Relaxed structures from a DFT study of the gas-phase reaction SiCl3(CH2CH2CH3) + SiF(OH)(OSiH3)2 → SiCl2(CH2CH2CH3)(OSiF(OSiH3)2) + HCl; second reactant: a molecular model of a silanol beside a fluoride, surface modeled: silica

They can include metastable forms and fragments. Learned potentials proposed many of the starting structures.

A free molecule (3 C, 2 Cl, 1 F, 13 H, 3 O and 4 Si atoms, singlet), relaxed in ωB97X-D3(BJ):
26
pbc="F F F"
C -3.118 2.121 0.868
H -3.668 1.777 1.759
H -2.847 3.177 1.031
H -3.806 2.079 0.01
C -1.875 1.266 0.626
H -2.176 0.223 0.43
H -1.363 1.607 -0.289
C -0.892 1.299 1.805
H -0.561 2.333 2.01
H -1.374 0.938 2.73
Si 0.622 0.293 1.52
Cl 1.872 0.386 3.124
Cl 0.12 -1.683 1.233
O 1.438 0.769 0.202
Si 1.645 0.189 -1.303
F 2.279 1.365 -2.151
O 0.225 -0.195 -1.957
Si -0.664 -1.525 -2.348
H -1.935 -1.489 -1.586
H 0.09 -2.759 -2.02
H -0.955 -1.482 -3.802
O 2.649 -1.064 -1.316
Si 3.403 -2.164 -0.35
H 4.765 -2.385 -0.891
H 2.642 -3.436 -0.369
H 3.485 -1.64 1.035

The reactants' complex (3 C, 3 Cl, 1 F, 14 H, 3 O and 4 Si atoms, singlet), relaxed in ωB97X-D3(BJ):
28
pbc="F F F"
C 2.671 2.535 -1.201
H 3.769 2.449 -1.232
H 2.264 1.992 -2.07
H 2.412 3.599 -1.32
C 2.108 1.974 0.104
H 2.4 0.916 0.206
H 2.558 2.5 0.963
C 0.578 2.09 0.178
H 0.103 1.589 -0.682
H 0.261 3.147 0.151
Si -0.141 1.333 1.692
Cl 0.625 2.17 3.38
Cl 0.256 -0.668 1.768
Cl -2.171 1.573 1.767
O -1.822 0.032 -1.163
H -2.427 0.599 -0.674
Si -2.047 -1.576 -1.022
F -3.014 -2.072 -2.18
O -2.75 -1.943 0.377
Si -2.6 -2.785 1.78
H -2.679 -1.839 2.919
H -3.715 -3.759 1.864
H -1.304 -3.508 1.806
O -0.633 -2.317 -1.215
Si 0.965 -2.06 -1.486
H 1.251 -0.605 -1.551
H 1.336 -2.692 -2.775
H 1.747 -2.675 -0.387
